Relaxed structures from a DFT study of Cr on Ga's site at the Ga core of the 90° Shockley partial in GaAs (F-43m)

They can include metastable forms and reference structures, such as a clean host or a free molecule. Learned potentials proposed many of the starting structures, and made any amorphous part.

The defect in the dipole's cell (As288CrGa287, charge -1, net moment 4 μB), relaxed in r2SCAN:
576
Lattice="19.6274 -19.6999 0.0151 21.968 19.6999 -0.0305 0 0 16.0337" pbc="T T T"
As 20.426 -16.827 0.011
Ga 22.717 -15.995 0.009
As 15.681 -13.531 0.014
As 22.621 -13.538 0.006
Ga 18.004 -12.709 0.013
As 10.986 -10.236 0.031
As 17.973 -10.25 0.011
Ga 20.292 -9.433 0.006
As 20.33 -6.975 0.006
As 27.203 -6.991 -0.003
Ga 22.645 -6.15 0.001
Ga 29.506 -6.204 0.016
Ga 15.712 -6.137 0.004
Ga 8.615 -6.023 0.049
As 22.772 -3.69 -0.002
As 29.563 -3.745 0.01
Ga 3.801 -2.865 0.024
Ga 18.195 -2.875 -0.002
As 18.534 -0.428 -0.005
Ga 1.103 0.414 0.024
Ga 7.872 0.451 0.029
As 35.443 2.83 0.007
As 21.141 2.87 -0.008
Ga 16.625 3.73 -0.008
Ga 23.47 3.711 -0.009
Ga 37.757 3.713 -0.01
As 30.604 6.116 0.035
As 16.703 6.17 0
As 23.583 6.167 -0.003
Ga 18.996 6.982 -0.005
Ga 25.913 6.988 0.004
Ga 32.941 6.976 0.005
As 12.132 9.403 -0.017
As 19.019 9.43 0.001
As 25.954 9.449 0.003
Ga 14.427 10.197 0.023
Ga 21.316 10.262 -0.005
Ga 28.281 10.29 0.018
As 21.278 12.717 -0.007
As 28.268 12.755 0.008
Ga 16.686 13.46 -0.009
Ga 23.581 13.545 -0.006
As 23.463 16 -0.016
Ga 18.845 16.798 -0.018
As 8.502 -3.565 0.09
As 3.439 -0.412 0.076
Ga 30.586 3.631 0.086
As 14.403 12.638 0.066
Ga 31.871 -3.016 0.214
Ga 13.864 0.567 0.233
As 32.426 -0.626 0.721
Ga 11.589 0.515 1.22
As 34.719 -0.615 1.746
As 12.292 -3.659 1.874
As 28.791 -0.471 1.948
Ga 24.326 0.429 1.93
As 10.955 2.872 1.868
Ga 8.702 7.005 1.939
As 16.979 -16.817 2.014
Ga 19.285 -15.985 2.017
As 19.17 -13.534 2.014
As 26.039 -13.497 1.987
Ga 14.475 -12.74 2.02
Ga 21.476 -12.714 2.009
As 14.471 -10.262 2.016
As 21.442 -10.259 2.007
As 28.306 -10.262 1.984
Ga 30.615 -9.515 1.997
Ga 9.82 -9.367 2.039
Ga 16.806 -9.432 2.019
Ga 23.742 -9.431 2.005
As 30.606 -7.085 2.005
As 16.85 -6.967 2.023
As 23.773 -6.979 2.003
As 9.846 -6.883 2.031
Ga 19.183 -6.153 2.013
Ga 26.077 -6.174 1.998
Ga 12.224 -6.089 2.001
As 19.317 -3.693 2.015
As 26.172 -3.716 1.995
Ga 35.105 -3.035 2.008
Ga 14.679 -2.865 1.993
Ga 21.648 -2.858 1.999
Ga 28.473 -2.93 2.011
As 15.19 -0.433 2.041
As 21.974 -0.409 1.98
Ga 17.475 0.393 2.021
Ga 39.269 0.431 1.974
As 4.228 2.873 1.998
As 17.708 2.854 1.996
As 24.636 2.876 1.985
Ga 34.155 3.583 2.011
Ga 20.009 3.691 1.998
Ga 27.007 3.677 1.997
Ga 6.479 3.763 1.961
Ga 13.194 3.779 1.952
As 20.123 6.148 1.999
As 27.089 6.146 2.002
As 34.102 6.082 2
As 13.26 6.207 1.991
Ga 15.562 6.965 2.003
Ga 22.43 6.986 2.001
Ga 29.436 6.957 2.044
As 15.575 9.405 2.022
As 22.469 9.443 2.002
As 29.466 9.443 2.021
Ga 17.864 10.231 2.006
Ga 24.785 10.275 2.004
As 17.827 12.681 2.007
As 24.759 12.734 2.002
Ga 20.112 13.52 1.999
Ga 27.078 13.58 2.009
As 19.997 15.974 1.987
Ga 22.277 16.815 1.987
As 21.951 19.272 1.988
Ga 32.89 -6.307 2.112
As 4.984 -3.663 2.054
Ga 7.299 -2.789 2.079
Ga 4.642 0.424 2.066
As 31.707 2.778 2.139
As 32.855 -3.875 2.236
As 7.016 -0.327 2.182
Ga 31.035 0.402 2.45
As 11.745 -0.396 3.595
Ga 11.229 -2.8 3.894
As 38.07 -0.431 3.916
Ga 27.647 0.409 3.904
Ga 35.69 0.418 3.883
As 14.278 2.852 3.945
Ga 9.859 3.777 3.898
As 9.845 6.215 3.93
As 20.434 -16.824 4.02
Ga 22.728 -15.996 4.021
As 15.677 -13.544 4.02
As 22.617 -13.544 4.014
Ga 18.001 -12.719 4.017
Ga 24.907 -12.718 4.006
As 10.985 -10.257 4.035
As 17.976 -10.262 4.016
As 24.865 -10.272 4.006
Ga 27.162 -9.481 3.993
Ga 13.319 -9.41 4.03
Ga 20.294 -9.441 4.012
As 20.335 -6.984 4.01
As 27.161 -7.046 4.002
As 13.352 -6.94 4.027
Ga 29.469 -6.335 4.008
Ga 22.645 -6.152 4.005
Ga 15.697 -6.12 4.034
Ga 8.681 -5.988 4.035
As 29.464 -3.919 3.998
As 36.232 -3.771 4.033
As 15.806 -3.657 4.039
As 22.768 -3.696 4
As 8.699 -3.486 4.034
Ga 3.761 -2.878 4.038
Ga 18.174 -2.857 4.021
Ga 25.079 -2.873 3.995
As 3.432 -0.421 4.019
As 25.349 -0.419 3.97
Ga 1.12 0.42 3.999
Ga 14.036 0.375 4.021
Ga 20.865 0.418 4.016
As 28.147 2.833 4.024
As 21.151 2.87 3.998
As 35.413 2.86 3.999
As 7.568 2.998 3.982
Ga 16.57 3.67 3.992
Ga 23.481 3.704 3.993
Ga 37.753 3.7 3.981
As 16.676 6.127 4.006
As 23.594 6.166 3.999
Ga 12.134 7.001 3.992
Ga 18.974 6.954 4.002
Ga 25.924 6.994 4.003
Ga 32.941 6.954 4.014
As 12.127 9.431 4.003
As 19.007 9.407 4.006
As 25.97 9.462 4.004
Ga 14.435 10.185 4.034
Ga 21.304 10.247 4.006
Ga 28.302 10.312 4.016
As 21.268 12.703 4.003
As 28.309 12.793 4.007
Ga 16.685 13.477 4.019
Ga 23.57 13.532 4.003
As 23.435 15.985 4.001
Ga 18.846 16.816 3.984
As 18.519 -0.411 4.065
Ga 30.567 3.619 4.134
As 30.596 6.104 4.076
As 14.42 12.616 4.076
Ga 31.672 -3.044 4.24
Ga 8.054 0.603 4.266
As 31.157 -0.638 4.765
Ga 10.301 0.572 5.293
As 28.855 -0.619 5.762
As 34.774 -0.479 5.931
Ga 39.244 0.419 5.932
As 10.935 2.902 5.886
As 16.955 -16.826 6.02
Ga 19.27 -15.999 6.022
As 19.161 -13.544 6.024
As 26.041 -13.505 6.02
Ga 14.514 -12.71 6.031
Ga 21.469 -12.724 6.02
As 14.496 -10.251 6.027
As 21.434 -10.269 6.017
As 28.309 -10.267 5.995
Ga 30.61 -9.492 6.024
Ga 9.822 -9.382 6.039
Ga 16.825 -9.43 6.023
Ga 23.734 -9.441 6.007
As 30.604 -7.059 6.035
As 16.87 -6.973 6.02
As 23.761 -6.992 6.01
As 9.832 -6.895 6.041
Ga 19.199 -6.155 6.016
Ga 26.064 -6.202 6.007
Ga 12.187 -6.057 6.026
As 26.135 -3.755 6.006
As 4.999 -3.695 6.025
As 19.334 -3.7 6.009
As 12.235 -3.572 6.019
Ga 28.431 -3.024 5.982
Ga 21.663 -2.864 6.008
Ga 35.076 -2.944 6.019
Ga 7.316 -2.817 6.019
As 21.988 -0.415 6.012
Ga 24.304 0.441 5.994
As 4.231 2.875 6.011
As 17.69 2.857 6.004
As 24.619 2.886 6.006
Ga 13.224 3.696 5.958
Ga 20.006 3.683 5.999
Ga 26.974 3.705 6.002
Ga 34.232 3.695 6.042
Ga 6.497 3.753 6.013
As 13.252 6.149 5.983
As 20.119 6.143 6.006
As 27.077 6.165 6.015
As 34.154 6.156 6.018
Ga 15.549 6.947 6.012
Ga 8.71 6.99 5.952
Ga 22.43 6.976 6.003
As 15.571 9.392 6.035
As 22.467 9.434 6.008
As 29.459 9.458 6.029
Ga 17.864 10.214 6.01
Ga 24.783 10.26 6.009
As 17.836 12.662 6.011
As 24.751 12.718 6.006
Ga 20.113 13.526 6.005
Ga 27.07 13.552 6.005
As 19.995 15.984 5.996
Ga 22.276 16.824 6.002
As 21.965 19.284 5.968
Ga 32.898 -6.295 6.09
Ga 14.647 -2.794 6.053
As 6.746 -0.405 6.083
Ga 4.467 0.41 6.053
Ga 17.316 0.41 6.061
Ga 29.421 6.983 6.053
As 32.866 -3.86 6.171
As 14.923 -0.34 6.179
As 31.905 2.827 6.153
Ga 32.547 0.445 6.458
As 10.197 -0.393 7.621
Ga 10.824 -2.779 7.923
As 25.51 -0.417 7.934
Ga 27.9 0.424 7.897
Ga 35.924 0.392 7.889
Ga 9.872 3.758 7.908
As 20.428 -16.827 8.027
Ga 22.721 -15.998 8.025
As 15.683 -13.537 8.038
As 22.623 -13.54 8.022
Ga 18.005 -12.714 8.031
Ga 24.904 -12.677 8.01
As 17.978 -10.256 8.03
As 10.983 -10.243 8.05
As 24.879 -10.233 8.012
Ga 13.321 -9.413 8.027
Ga 20.296 -9.436 8.023
Ga 27.184 -9.44 7.998
As 20.337 -6.979 8.023
As 27.204 -6.991 8.012
As 13.364 -6.944 8.01
Ga 22.65 -6.15 8.017
Ga 29.507 -6.204 8.032
Ga 15.713 -6.142 8.022
As 36.221 -3.797 8.006
As 15.845 -3.686 8.009
As 22.781 -3.691 8.012
As 29.563 -3.745 8.027
Ga 3.815 -2.866 8.043
Ga 18.201 -2.871 8.013
Ga 25.095 -2.861 8.006
As 18.533 -0.425 8.009
As 38.218 -0.438 7.968
Ga 1.1 0.413 8.039
Ga 20.852 0.421 7.995
As 35.441 2.829 8.025
As 7.625 2.876 7.993
As 21.14 2.87 8.008
As 28.185 2.863 7.983
As 14.355 2.991 7.997
Ga 16.636 3.742 8.009
Ga 23.469 3.71 8.008
Ga 37.756 3.708 8.01
As 9.839 6.196 7.952
As 16.708 6.179 8.017
As 23.581 6.165 8.014
Ga 12.136 6.969 7.984
Ga 19 6.987 8.012
Ga 25.911 6.982 8.021
Ga 32.941 6.97 8.024
As 12.132 9.403 7.998
As 19.022 9.434 8.018
As 25.949 9.442 8.02
Ga 14.427 10.197 8.039
Ga 21.319 10.264 8.012
Ga 28.276 10.271 8.035
As 21.28 12.719 8.01
As 28.251 12.733 8.022
Ga 16.685 13.46 8.008
Ga 23.584 13.545 8.011
As 23.472 16 8.003
Ga 18.841 16.797 8.001
Ga 8.605 -6.108 8.051
As 8.506 -3.654 8.053
As 3.439 -0.416 8.092
Ga 7.905 0.391 8.062
Ga 30.586 3.629 8.104
As 30.602 6.114 8.052
As 14.402 12.638 8.083
Ga 31.87 -3.017 8.23
Ga 13.884 0.605 8.272
As 32.424 -0.626 8.738
Ga 11.641 0.596 9.312
As 34.717 -0.615 9.764
As 12.251 -3.56 9.879
Ga 24.33 0.43 9.945
As 10.965 2.925 9.898
Ga 8.701 7.01 9.95
As 16.98 -16.819 10.032
Ga 19.285 -15.987 10.033
As 19.172 -13.536 10.031
As 26.041 -13.501 9.997
Ga 14.474 -12.739 10.04
Ga 21.478 -12.715 10.025
As 14.472 -10.259 10.038
As 21.444 -10.261 10.024
As 28.305 -10.258 9.998
Ga 30.615 -9.514 10.013
Ga 16.809 -9.435 10.033
Ga 23.744 -9.43 10.02
As 30.606 -7.085 10.021
As 16.854 -6.97 10.036
As 23.775 -6.978 10.02
Ga 19.189 -6.154 10.026
Ga 26.079 -6.174 10.015
Ga 12.192 -6.04 9.979
As 19.333 -3.694 10.02
As 26.173 -3.716 10.013
Ga 35.103 -3.035 10.026
Ga 21.66 -2.857 10.009
Ga 28.475 -2.93 10.028
Ga 14.697 -2.815 9.993
As 28.791 -0.47 9.965
As 21.978 -0.407 9.994
Ga 17.498 0.405 10.042
Ga 39.267 0.429 9.99
As 4.233 2.872 10.013
As 17.715 2.864 10.014
As 24.637 2.878 10.001
Ga 34.154 3.584 10.03
Ga 20.016 3.696 10.016
Ga 27.008 3.678 10.015
Ga 6.487 3.758 9.967
Ga 13.208 3.809 9.978
As 27.09 6.147 10.02
As 34.101 6.084 10.021
As 13.267 6.23 10.011
As 20.127 6.152 10.017
Ga 15.571 6.977 10.022
Ga 22.434 6.989 10.019
As 15.579 9.414 10.039
As 22.473 9.447 10.019
As 29.467 9.444 10.04
Ga 17.868 10.236 10.023
Ga 24.788 10.277 10.023
As 17.83 12.685 10.024
As 24.764 12.737 10.02
Ga 20.115 13.522 10.016
Ga 27.086 13.577 10.033
As 20 15.975 10.003
Ga 22.281 16.814 10.003
As 21.948 19.271 10.001
Ga 9.823 -9.37 10.06
As 9.836 -6.881 10.055
Ga 32.89 -6.307 10.13
As 5.031 -3.663 10.058
Ga 7.364 -2.793 10.116
As 15.209 -0.401 10.068
Ga 4.641 0.42 10.077
Ga 29.438 6.958 10.063
As 7.02 -0.337 10.205
As 31.707 2.779 10.157
As 32.853 -3.874 10.254
Ga 31.034 0.403 10.469
As 11.747 -0.353 11.646
As 38.071 -0.431 11.934
Ga 27.647 0.411 11.921
Ga 35.691 0.418 11.901
Ga 9.848 3.807 11.921
As 9.841 6.239 11.947
As 20.435 -16.825 12.034
Ga 22.727 -15.994 12.034
As 15.679 -13.543 12.037
As 22.617 -13.543 12.029
Ga 18.003 -12.718 12.033
Ga 24.907 -12.717 12.016
As 17.977 -10.261 12.032
As 24.866 -10.271 12.02
Ga 27.162 -9.481 12.01
Ga 13.312 -9.37 12.032
Ga 20.295 -9.44 12.027
As 20.336 -6.983 12.027
As 27.162 -7.046 12.019
As 13.335 -6.885 12.021
Ga 29.47 -6.336 12.026
Ga 22.646 -6.151 12.021
Ga 15.696 -6.109 12.035
As 29.463 -3.919 12.016
As 36.232 -3.77 12.049
As 22.769 -3.696 12.016
As 15.833 -3.649 12.02
Ga 3.782 -2.877 12.047
Ga 18.193 -2.854 12.017
Ga 25.08 -2.873 12.012
Ga 11.256 -2.755 11.975
As 3.429 -0.422 12.028
As 25.349 -0.418 11.987
Ga 1.118 0.419 12.009
Ga 20.876 0.421 12.033
As 28.149 2.836 12.042
As 14.284 2.864 11.965
As 21.156 2.873 12.016
As 35.414 2.861 12.017
As 7.561 3.012 11.996
Ga 16.576 3.677 12.013
Ga 23.485 3.707 12.01
Ga 37.754 3.701 11.998
As 16.68 6.134 12.024
As 23.597 6.169 12.017
Ga 12.134 7.01 12.013
Ga 18.977 6.958 12.02
Ga 25.927 6.998 12.021
Ga 32.942 6.965 12.035
As 12.128 9.439 12.022
As 19.01 9.411 12.023
As 25.974 9.467 12.023
Ga 21.307 10.251 12.023
Ga 28.306 10.32 12.037
As 21.271 12.706 12.02
As 28.317 12.801 12.032
Ga 16.686 13.479 12.036
Ga 23.574 13.534 12.021
As 23.451 15.987 12.009
Ga 18.847 16.817 12
As 10.985 -10.241 12.06
Ga 8.689 -5.97 12.073
As 8.722 -3.469 12.091
As 18.535 -0.408 12.081
Ga 14.047 0.389 12.056
As 30.598 6.11 12.095
Ga 14.437 10.188 12.051
As 14.421 12.619 12.093
Ga 30.569 3.623 12.151
Ga 31.672 -3.044 12.258
Ga 8.054 0.619 12.28
As 31.157 -0.638 12.783
Ga 10.284 0.621 13.323
As 28.854 -0.619 13.779
As 34.776 -0.478 13.948
Ga 39.247 0.419 13.948
As 10.931 2.938 13.899
As 16.957 -16.825 14.036
Ga 19.271 -15.997 14.038
As 19.162 -13.542 14.04
As 26.037 -13.492 14.035
Ga 14.512 -12.697 14.04
Ga 21.47 -12.723 14.036
As 21.434 -10.267 14.035
As 28.309 -10.263 14.015
As 14.491 -10.233 14.029
Ga 30.61 -9.489 14.043
Ga 16.822 -9.421 14.034
Ga 23.734 -9.442 14.024
As 16.864 -6.965 14.029
As 23.759 -6.992 14.028
Ga 19.194 -6.151 14.029
Ga 26.063 -6.203 14.025
Ga 12.208 -5.975 14.044
As 26.132 -3.755 14.025
As 4.996 -3.687 14.043
As 19.33 -3.696 14.023
Ga 28.429 -3.024 14.001
Ga 21.659 -2.863 14.023
Ga 35.077 -2.943 14.036
Ga 14.682 -2.809 14.031
As 21.99 -0.415 14.031
Ga 24.306 0.442 14.012
As 4.222 2.88 14.026
As 17.695 2.86 14.021
As 24.621 2.888 14.023
Ga 13.225 3.705 13.978
Ga 20.009 3.685 14.017
Ga 26.977 3.709 14.019
Ga 6.482 3.77 14.022
As 20.122 6.145 14.023
As 13.255 6.156 14.002
As 27.081 6.171 14.033
As 34.156 6.161 14.034
Ga 8.707 6.997 13.974
Ga 15.551 6.951 14.029
Ga 22.432 6.978 14.021
As 22.469 9.436 14.025
As 29.467 9.472 14.049
Ga 17.866 10.216 14.027
Ga 24.785 10.264 14.027
As 17.837 12.664 14.027
As 24.755 12.722 14.024
Ga 20.114 13.527 14.021
Ga 27.073 13.562 14.03
As 20 15.986 14.009
Ga 22.282 16.825 14.011
As 21.969 19.285 13.983
Ga 9.828 -9.344 14.065
As 30.604 -7.058 14.053
As 9.851 -6.85 14.078
Ga 32.899 -6.294 14.108
As 12.308 -3.501 14.06
Ga 7.313 -2.801 14.091
As 6.727 -0.387 14.089
Ga 4.456 0.415 14.062
Ga 17.329 0.413 14.077
Ga 34.233 3.699 14.059
Ga 29.425 6.994 14.071
As 15.573 9.395 14.052
As 32.867 -3.859 14.188
As 14.953 -0.353 14.189
As 31.907 2.83 14.17
Ga 32.549 0.446 14.475
As 10.076 -0.411 15.555
Ga 27.899 0.424 15.915
Ga 35.927 0.393 15.905
Ga 9.867 3.76 15.93
Ga 24.902 -12.676 16.03
As 24.878 -10.232 16.031
Ga 13.324 -9.403 16.036
Ga 27.183 -9.44 16.019
As 13.366 -6.94 16.02
As 36.225 -3.797 16.022
As 15.847 -3.685 16.023
Ga 25.088 -2.861 16.024
Cr 10.861 -2.719 16.011
As 25.508 -0.418 15.953
As 38.221 -0.437 15.985
Ga 20.85 0.42 16.014
As 7.605 2.916 16.007
As 28.186 2.863 16
As 14.346 2.963 16.01
As 9.838 6.197 15.973
Ga 12.135 6.969 16.004
